Crystal record: Cs2TeCl2Br4 (I4/mmm)

Cs2TeCl2Br4 was built from Rb2TeCl2Br4 (I4/m; itself a constructed crystal) by replacing Rb by Cs.

We optimised the atoms and lattice with plane-wave PBEsol in our DFT code, keeping the symmetry. For comparison we relaxed it with the hybrid HSE06 (VASP) and the machine-learned potential PET-OMat-S.

Computing times, on virtual CPUs of a shared AMD EPYC server
Method | k-points | One run
PBEsol (our DFT code) | 5×5×5 | 30 s on 1 CPU
r2SCAN (VASP) | 5×5×5 | not given
rMGGAC (VASP) | 5×5×5 | not given
HSE06 (VASP) | 2×2×2 | not given
PET-OMat-S | n/a | under 1 s on 1 CPU
One run is the wall time to compute the 9-atom cell from scratch, at fixed geometry with those k-points, plus any analysis of its bands, orbitals and charges, which differs between methods. Semilocal runs correct the energies, forces and stresses of HSE06 (VASP) for a coarse k-mesh, and a single run's time leaves them out.

Spin-orbit coupling is left out of the properties listed below, though the crystal holds Te. The formation energy's elemental references include the Br2 molecule. The HSE06 k-mesh is coarse, which can put its gap about 0.05 eV off.

Band gap (eV): PBEsol gives 2.00, HSE06 gives 2.91
Formation energy (eV/atom): PBEsol gives −1.303, HSE06 gives −1.262, PET-OMat-S gives −1.342
Volume per atom (Å³): PBEsol gives 34.48, HSE06 gives 37.54, PET-OMat-S gives 39.09
Mean static permittivity: PBEsol gives 8.4

In PBEsol the gap is indirect; the valence edge is mainly Br p; the conduction edge is mainly Te p and Br p. LDA in the program GPAW disagrees on the volume per atom, giving 31.40 Å³.

At 0 K, PBEsol finds no imaginary vibration at the zone centre, though PET-OMat-S finds a vibration that is very soft or unstable.

The crystal is tetragonal (I4/mmm). Its primitive cell in JSON:
{"lattice_angstrom": [[-3.7936, 3.7936, 5.3901], [3.7936, -3.7936, 5.3901], [3.7936, 3.7936, -5.3901]], "species": ["Cl", "Cl", "Br", "Br", "Br", "Br", "Cs", "Cs", "Te"], "fractional": [[0.2364, 0.2364, 0.0], [0.7636, 0.7636, 0.0], [0.2523, 0.2523, 0.5045], [0.7477, 0.7477, 0.4955], [0.2523, 0.7477, 0.0], [0.7477, 0.2523, 0.0], [0.75, 0.25, 0.5], [0.25, 0.75, 0.5], [0.0, 0.0, 0.0]]}